Relaxed structures from a DFT study of one Li atom on free-standing graphene with a divacancy whose 4 rim atoms are replaced by N and O in turn

They can include metastable forms and reference structures, such as a clean host or a free molecule. Learned potentials proposed many of the starting structures, and made any amorphous part.

A slab (C66LiN2O2), relaxed in r2SCAN+rVV10:
71
Lattice="14.7285 0 0 -7.3642 12.7552 0 0 0 14" pbc="T T F"
Li -0.001 0 7.043
C 9.226 0.343 7.014
C 11.728 0.273 7.02
N 1.846 0.431 7.022
C 4.272 0.377 7.013
C 6.745 0.356 7.012
C 11.754 1.726 7.019
O -0.557 1.846 7.02
C 1.857 1.789 7.006
C 4.299 1.792 6.999
C 6.764 1.77 7.003
C 9.246 1.758 7.012
C 10.494 2.449 7.013
C 0.648 2.539 7.004
C 3.078 2.513 6.991
C 5.535 2.485 6.992
C 8.007 2.47 7.003
C 12.939 2.495 7.015
C -1.816 3.898 7.004
C 0.632 3.925 6.987
C 3.078 3.919 6.972
C 5.534 3.9 6.976
C 7.997 3.885 6.992
C 10.463 3.871 7.005
C -0.603 4.633 6.991
C 1.857 4.629 6.97
C 4.31 4.613 6.964
C 6.764 4.599 6.977
C 9.225 4.589 6.996
C 11.673 4.599 7.003
C -3.067 6.023 6.999
C -0.618 6.036 6.985
C 1.838 6.038 6.963
C 4.296 6.021 6.957
C 6.751 6.008 6.972
C 9.215 6.008 6.993
C -1.853 6.748 6.994
C 0.61 6.747 6.973
C 3.065 6.734 6.957
C 5.523 6.717 6.963
C 7.979 6.72 6.984
C 10.429 6.733 6.999
C 3.052 8.143 6.966
C 5.504 8.127 6.972
C 7.964 8.122 6.992
C -4.312 8.157 7.004
C -1.864 8.166 6.999
C 0.598 8.157 6.98
C 4.284 8.836 6.974
C 6.729 8.83 6.989
C -3.102 8.884 7.008
C -0.636 8.871 6.995
C 1.828 8.856 6.978
C 9.177 8.858 7.006
C 4.284 10.242 6.993
C 6.714 10.216 7.006
C -5.577 10.26 7.017
C -3.132 10.307 7.015
C -0.646 10.285 7.006
C 1.826 10.27 6.995
O 7.918 10.91 7.022
C -4.392 11.029 7.021
C -1.884 10.997 7.015
C 0.597 10.986 7.006
C 3.063 10.964 7.001
C 5.505 10.967 7.008
N 5.516 12.325 7.022
C -1.865 12.413 7.015
C 0.617 12.4 7.013
C 3.089 12.379 7.013
C -4.367 12.483 7.02

A slab (C66LiN2O2), relaxed in r2SCAN+rVV10:
71
Lattice="14.7285 0 0 -7.3642 12.7552 0 0 0 14" pbc="T T F"
Li -0.002 0 6.996
C 9.226 0.343 6.996
C 11.728 0.273 6.996
N 1.846 0.431 7.002
C 4.272 0.377 7
C 6.745 0.356 6.998
C 11.754 1.726 7.002
O -0.557 1.846 7.005
C 1.857 1.789 7.003
C 4.299 1.792 7.003
C 6.764 1.77 7.002
C 9.246 1.758 7.001
C 10.494 2.449 7.004
C 0.648 2.539 7.005
C 3.078 2.514 7.004
C 5.535 2.485 7.004
C 8.008 2.47 7.004
C 12.939 2.495 7.005
C -1.816 3.898 7.007
C 0.632 3.925 7.005
C 3.078 3.919 7.004
C 5.534 3.9 7.006
C 7.997 3.885 7.008
C 10.463 3.871 7.008
C -0.602 4.633 7.006
C 1.857 4.629 7.003
C 4.31 4.613 7.004
C 6.764 4.599 7.008
C 9.225 4.589 7.01
C 11.673 4.599 7.009
C -3.067 6.023 7.008
C -0.618 6.036 7.004
C 1.838 6.038 7
C 4.296 6.022 7.002
C 6.751 6.008 7.007
C 9.215 6.008 7.01
C -1.853 6.748 7.005
C 0.61 6.747 7
C 3.065 6.734 6.998
C 5.523 6.717 7.002
C 7.979 6.72 7.007
C 10.429 6.733 7.008
C 3.052 8.143 6.994
C 5.504 8.127 6.998
C 7.964 8.123 7.003
C -4.312 8.157 7.005
C -1.864 8.166 7.002
C 0.598 8.157 6.996
C 4.284 8.836 6.993
C 6.729 8.83 6.998
C -3.102 8.884 7.002
C -0.636 8.871 6.997
C 1.828 8.856 6.993
C 9.177 8.858 7.002
C 4.284 10.242 6.991
C 6.714 10.216 6.994
C -5.577 10.26 6.999
C -3.132 10.307 6.999
C -0.646 10.285 6.995
C 1.826 10.27 6.991
O 7.918 10.91 6.994
C -4.392 11.029 6.999
C -1.884 10.997 6.997
C 0.597 10.986 6.993
C 3.063 10.963 6.99
C 5.505 10.967 6.992
N 5.516 12.325 6.994
C -1.865 12.413 6.998
C 0.617 12.4 6.995
C 3.089 12.379 6.993
C -4.367 12.483 7
